Relaxed point defects in Ti5TaC5 (C2/m)

Each is one defect in a periodic cell, named by the atoms that it adds and removes. Nearby atoms may have rearranged, and its site needn't be the most stable one. Unless it was free, the lattice is the bulk crystal's, which may come from another functional.

One interstitial Co atom (C30CoTa6Ti30), relaxed in PBEsol with the lattice free:
67
Lattice="-2.9342 -6.4629 -5.7796 2.9056 -6.5171 5.8547 -9.7294 -0.0213 -0.0095" pbc="T T T"
C -4.876 -6.491 -4.869
Ti -9.831 -6.458 -4.801
C -11.667 -6.507 -3.903
Ti -6.786 -6.492 -3.787
Ti -1.932 -4.315 -3.8
Ta -8.766 -8.652 -2.883
C -3.903 -8.663 -2.902
C -8.761 -6.486 -2.895
Ta -3.894 -6.491 -2.903
Ta -8.763 -4.322 -2.899
C -3.899 -4.329 -2.915
Ti -5.864 -8.647 -1.988
Ti -10.743 -6.515 -2.022
Ti -5.855 -4.319 -2.009
C -5.878 -10.806 -1.873
C -1.008 -8.644 -1.91
C -5.855 -6.483 -1.911
C -0.985 -4.295 -1.868
Ti -2.823 -8.659 -0.97
Ti -7.668 -6.5 -0.979
Ti -2.816 -4.336 -0.986
C -2.932 -2.166 -0.969
Ti -7.495 -2.069 -0.977
Ti -7.688 -10.813 -0.946
C -2.934 -10.816 -0.891
C -7.786 -8.652 -0.918
C -2.935 -6.499 -0.929
C -7.831 -4.292 -0.909
Co -9.471 -2.916 -0.673
Ti -4.884 -10.816 0.049
Ti -9.757 -8.63 -0.005
Ti -4.886 -6.509 0.011
Ti -4.813 -2.163 0.002
Ti -9.712 -0.114 -0.04
Ti -0.076 -4.756 0.16
C -6.757 -2.176 0.937
C -6.829 -10.83 0.987
Ti -2.08 -10.844 1.025
Ti -6.943 -8.674 1.007
C -1.978 -8.681 0.955
C -6.824 -6.507 0.956
Ti -2.121 -6.534 1.015
C -1.998 -4.39 0.977
Ti -6.938 -4.35 0.993
Ti -2.015 -2.212 0.953
C -8.793 -8.689 1.862
C -3.905 -6.519 1.946
Ti -8.747 -2.221 1.946
C -3.857 -2.191 1.912
C -3.897 -10.841 1.967
Ti -3.895 -8.682 2.045
Ti 0.984 -6.511 2.047
C -8.747 -4.398 1.963
Ti -3.879 -4.348 2.019
Ta -0.995 -8.681 2.901
Ta -5.85 -6.514 2.924
C -0.988 -6.517 2.919
C -5.845 -4.352 2.916
Ta -0.992 -4.36 2.947
C -5.864 -8.672 2.988
Ti 1.779 -8.587 3.744
Ti -2.93 -6.498 3.814
Ti -7.807 -4.358 3.81
C -2.875 -8.672 3.902
C 1.913 -6.482 3.921
C -4.835 -6.493 4.891
Ti 0.088 -6.505 4.854
